Relaxed surfaces of Al2SSe (P2/m)

Miller indices refer to the conventional cell with roughly a = 6.3 Å, b = 3.7 Å, c = 8.3 Å, beta = 104.3°. A slab's termination, or an adsorbate's site, needn't be the most stable one. Unless it was free, the lattice is the bulk crystal's, which may come from another functional.

A (001) slab (8 Al, 4 S and 4 Se atoms), relaxed in r2SCAN+rVV10:
16
Lattice="3.6666 0 0 0 6.3399 0 0 0 26.9852" pbc="T T F"
Se 1.833 5.286 6.965
S 0 2.118 7.157
Al 0 0.027 8.15
Al 1.833 3.149 8.156
Al 1.833 3.195 10.73
Al 0 6.311 10.726
S 0 4.226 11.73
Se 1.833 1.051 11.909
Se 1.833 3.281 15.076
S 0 0.105 15.256
Al 1.833 1.137 16.255
Al 0 4.361 16.259
Al 1.833 1.182 18.829
Al 0 4.304 18.836
S 0 2.213 19.828
Se 1.833 5.385 20.02

A (001) slab (12 Al, 6 S and 6 Se atoms), relaxed in r2SCAN+rVV10 with the first 8 atoms held:
24
Lattice="3.6666 0 0 0 6.3399 0 0 0 35.1202" pbc="T T F"
Se 1.833 3.279 15.095
S 0 0.106 15.279
Al 1.833 1.138 16.275
Al 0 4.359 16.275
Al 1.833 1.185 18.845
Al 0 4.303 18.845
S 0 2.216 19.841
Se 1.833 5.383 20.025
Se 1.833 5.286 6.965
S 0 2.118 7.157
Al 0 0.027 8.15
Al 1.833 3.149 8.156
Al 1.833 3.195 10.73
Al 0 6.311 10.726
S 0 4.226 11.73
Se 1.833 1.051 11.909
Se 1.833 1.272 23.211
S 0 4.437 23.391
Al 0 2.352 24.394
Al 1.833 5.468 24.39
Al 0 2.296 26.971
Al 1.833 5.514 26.964
S 0 0.205 27.963
Se 1.833 3.376 28.155
